Relaxed point defects in MnGe (P213)

Each is one defect in a periodic cell, named by the atoms that it adds and removes. Nearby atoms may have rearranged, and its site needn't be the most stable one. Unless it was free, the lattice is the bulk crystal's, which may come from another functional.

As in place of one Mn atom (AsGe32Mn31, net moment 3.7 μB), relaxed in r2SCAN:
64
Lattice="0 0.0726 -9.7271 9.6688 4.8316 4.8273 19.3376 -0.1452 19.4542" pbc="T T T"
Mn 5.366 0.627 -4.314
Mn 9.138 2.955 -2.97
Ge 6.821 1.979 -2.903
Ge 4.358 0.466 -1.96
Mn 11.509 4.353 -1.871
Mn 7.782 1.862 -0.525
Ge 10.144 2.838 -0.48
Ge 12.539 4.412 0.452
Mn 5.366 0.582 0.553
Mn 10.184 0.575 0.586
Mn 9.112 2.934 1.879
Mn 13.929 2.967 1.898
Ge 6.795 1.962 1.966
Ge 11.599 1.995 1.979
Ge 4.376 0.425 2.946
Ge 9.178 0.434 2.915
Mn 16.317 4.296 2.928
Mn 11.522 4.322 2.951
Mn 7.762 1.813 4.338
Mn 12.643 1.842 4.307
Ge 10.099 2.849 4.373
Ge 14.969 2.875 4.394
Ge 12.571 4.396 5.283
Ge 17.362 4.361 5.303
Mn 10.261 0.491 5.435
Mn 15.074 0.538 5.35
Ge 11.623 2.128 6.697
Ge 16.499 1.964 6.777
Mn 18.787 2.917 6.788
Mn 13.961 2.956 6.756
Ge 9.113 0.323 7.801
Ge 14.299 0.566 7.765
Mn 16.362 4.277 7.802
Mn 21.127 4.279 7.809
Mn 12.634 1.778 9.174
Mn 17.434 1.761 9.182
Ge 19.773 2.812 9.272
Ge 14.98 2.865 9.305
Ge 22.406 4.299 9.896
Mn 15.016 0.481 10.227
Mn 19.84 0.49 10.249
Ge 17.376 4.305 10.166
Mn 18.795 2.851 11.647
Mn 23.647 2.908 11.626
Ge 21.353 1.739 11.702
Ge 16.442 1.899 11.668
As 21.567 4.329 12.364
Ge 18.863 0.316 12.635
Ge 14.054 0.405 12.559
Mn 26.094 4.205 12.646
Mn 17.447 1.743 14.041
Mn 22.276 1.799 14.086
Ge 24.646 2.792 14.116
Ge 19.779 2.885 14.119
Ge 27.041 4.273 15.031
Mn 19.864 0.482 15.111
Ge 22.141 4.314 15.115
Mn 23.617 2.83 16.483
Ge 21.277 1.857 16.577
Ge 18.866 0.293 17.477
Mn 26.025 4.203 17.497
Mn 22.281 1.722 18.93
Ge 24.672 2.713 18.954
Ge 27.054 4.24 19.874

As in place of one Ge atom (AsGe31Mn32, net moment 0.1 μB), relaxed in r2SCAN:
64
Lattice="0 0.0726 -9.7271 9.6688 4.8316 4.8273 19.3376 -0.1452 19.4542" pbc="T T T"
Mn 5.381 0.615 -4.336
Mn 9.12 2.977 -2.982
Ge 6.793 2.02 -2.91
Ge 4.376 0.461 -1.966
Mn 11.538 4.359 -1.951
Mn 7.799 1.858 -0.544
Ge 10.143 2.901 -0.478
Ge 12.547 4.401 0.423
Mn 5.381 0.574 0.529
Mn 10.214 0.582 0.529
Ge 11.631 1.984 1.947
Mn 9.117 2.952 1.885
Mn 13.954 2.955 1.886
Ge 6.795 1.977 1.958
Ge 4.401 0.394 2.903
Ge 9.213 0.424 2.888
Mn 11.528 4.323 2.92
Mn 16.368 4.32 2.924
Mn 7.798 1.825 4.325
Mn 12.631 1.838 4.302
Ge 10.138 2.866 4.381
Ge 14.977 2.86 4.384
Ge 12.572 4.327 5.257
Ge 17.388 4.37 5.289
Mn 10.218 0.538 5.381
Mn 15.044 0.539 5.394
Ge 11.629 1.94 6.815
Ge 16.46 1.934 6.826
Mn 13.955 2.899 6.752
Mn 18.766 2.913 6.752
Ge 9.21 0.383 7.751
Ge 14.034 0.367 7.754
Mn 16.384 4.275 7.79
Mn 21.208 4.287 7.785
Mn 12.633 1.784 9.184
Mn 17.458 1.781 9.19
Ge 19.764 2.844 9.21
Ge 14.971 2.831 9.251
Ge 22.24 4.371 10.138
Mn 15.046 0.504 10.249
Ge 17.391 4.325 10.158
Mn 19.897 0.519 10.273
Mn 18.816 2.869 11.618
Mn 23.606 2.862 11.601
Ge 16.474 1.906 11.68
As 21.304 1.918 11.677
Ge 18.85 0.316 12.636
Ge 14.051 0.356 12.616
Mn 21.186 4.229 12.647
Mn 26.035 4.245 12.657
Mn 22.287 1.743 14.02
Mn 17.459 1.745 14.056
Ge 19.785 2.817 14.15
Ge 24.63 2.792 14.112
Ge 22.221 4.289 15.008
Ge 27.056 4.29 15.017
Mn 19.878 0.474 15.113
Ge 21.293 1.868 16.55
Mn 23.619 2.844 16.485
Ge 18.878 0.312 17.486
Mn 26.032 4.208 17.517
Mn 22.292 1.719 18.932
Ge 24.644 2.753 18.976
Ge 27.049 4.249 19.881
